Relaxed structures: P63/mmc Ti2AlC(0001) on P63mc GaN(10-10)

2 cells of Ti2AlC(0001) on 1 of GaN(10-10), with [11-20] along [1-210]; the film is strained by +4.3% and −2.0% in the plane and −0.4% along its normal. The learned potential PET-MAD placed the film on the substrate, for up to three pairs of terminations. DFT then relaxed up to 6 Å on each side of the interface, with the rest of the substrate held and the rest of the film rigid, and the same atoms of each slab alone.

The interface (4 Al, 4 C, 14 Ga, 14 N and 8 Ti atoms), relaxed in r2SCAN+rVV10:
44
Lattice="3.1824 0 0 0 5.1828 0 0 0 44.8" pbc="T T F"
N 0.001 3.224 7.035
Ga 3.181 5.015 7.299
Ga 1.593 2.605 7.84
N 1.591 0.658 7.913
N 1.592 3.223 9.76
Ga 1.59 5.163 9.814
N 3.181 0.646 10.678
Ga 0.001 2.606 10.668
Ga 0 0 12.516
N 0 3.23 12.516
N 1.591 0.639 13.435
Ga 1.591 2.591 13.435
Ga 1.591 0 15.272
N 1.591 3.23 15.272
N 0 0.639 16.191
Ga 0 2.591 16.191
Ga 0 0 18.028
N 0 3.23 18.028
N 1.591 0.639 18.947
Ga 1.591 2.591 18.947
N 1.591 3.231 20.774
Ga 1.591 5.181 20.786
N 0 0.638 21.704
Ga 0 2.584 21.681
Ga 0 0 23.549
N 0 3.239 23.5
N 1.591 0.599 24.48
Ga 1.591 2.623 24.463
Ti 1.591 0.891 26.482
Ti 0 3.463 26.576
C 3.182 1.754 27.637
C 1.591 4.344 27.663
Ti 3.182 0.017 28.795
Ti 1.591 2.604 28.811
Al 1.59 0.82 31.049
Al 3.181 3.412 31.049
Ti 1.594 2.568 33.289
Ti 0.003 5.16 33.289
C 0.004 1.709 34.428
C 1.595 4.301 34.428
Ti 1.594 0.855 35.578
Ti 0.003 3.446 35.578
Al 0.008 0.025 37.801
Al 1.599 2.617 37.801

The strained slab of P63/mmc Ti2AlC(0001) alone (4 Al, 4 C and 8 Ti atoms), relaxed in r2SCAN+rVV10:
16
Lattice="3.1824 0 0 0 5.1828 0 0 0 25.6" pbc="T T F"
Ti 1.588 0.903 7.169
Ti 3.179 3.493 7.169
C 3.179 1.752 8.26
C 1.588 4.343 8.259
Ti 3.179 0.016 9.436
Ti 1.588 2.607 9.436
Al 1.587 0.822 11.681
Al 3.178 3.413 11.681
Ti 1.59 2.57 13.922
Ti 3.182 5.161 13.922
C 0 1.711 15.061
C 1.591 4.302 15.061
Ti 1.591 0.856 16.21
Ti 0 3.448 16.21
Al 0.004 0.027 18.433
Al 1.596 2.619 18.433

The interface (4 Al, 4 C, 14 Ga, 14 N and 8 Ti atoms), relaxed in r2SCAN+rVV10:
44
Lattice="3.1824 0 0 0 5.1828 0 0 0 44.8" pbc="T T F"
N 0.001 3.224 7.017
Ga 3.181 5.015 7.281
Ga 1.593 2.605 7.822
N 1.591 0.658 7.896
N 1.592 3.223 9.742
Ga 1.59 5.163 9.796
Ga 0.001 2.606 10.65
N 3.181 0.646 10.66
Ga 0 0 12.498
N 0 3.23 12.498
N 1.591 0.639 13.417
Ga 1.591 2.591 13.417
Ga 1.591 0 15.254
N 1.591 3.23 15.254
N 0 0.639 16.173
Ga 0 2.591 16.173
Ga 0 0 18.011
N 0 3.23 18.011
N 1.591 0.639 18.929
Ga 1.591 2.591 18.929
Ga 1.589 0 20.771
N 1.589 3.232 20.758
N 3.18 0.638 21.698
Ga 3.18 2.587 21.662
Ga 3.178 0.014 23.548
N 3.178 3.244 23.486
N 1.587 0.65 24.474
Ga 1.587 2.619 24.453
Al 1.584 0.322 26.359
Al 3.173 3.195 26.624
Ti 3.173 4.908 28.647
Ti 1.581 2.272 28.713
C 1.581 4.024 29.828
C 3.172 1.433 29.855
Ti 1.581 0.57 30.974
Ti 3.172 3.181 30.966
Al 1.581 2.356 33.239
Al 3.172 4.947 33.239
Ti 1.58 0.603 35.49
Ti 3.171 3.195 35.49
C 3.17 1.458 36.632
C 1.579 4.049 36.632
Ti 1.578 2.314 37.762
Ti 3.17 4.905 37.762

The strained slab of P63/mmc Ti2AlC(0001) alone (4 Al, 4 C and 8 Ti atoms), relaxed in r2SCAN+rVV10:
16
Lattice="3.1824 0 0 0 5.1828 0 0 0 25.6" pbc="T T F"
Al 1.572 0.499 7.158
Al 3.164 3.091 7.158
Ti 1.571 2.266 9.362
Ti 3.163 4.857 9.362
C 3.163 1.405 10.522
C 1.571 3.997 10.522
Ti 1.571 0.549 11.649
Ti 3.163 3.141 11.649
Al 1.571 2.315 13.914
Al 3.162 4.907 13.914
Ti 1.571 0.563 16.165
Ti 3.162 3.154 16.165
C 3.161 1.417 17.307
C 1.57 4.009 17.307
Ti 1.569 2.274 18.437
Ti 3.16 4.865 18.437
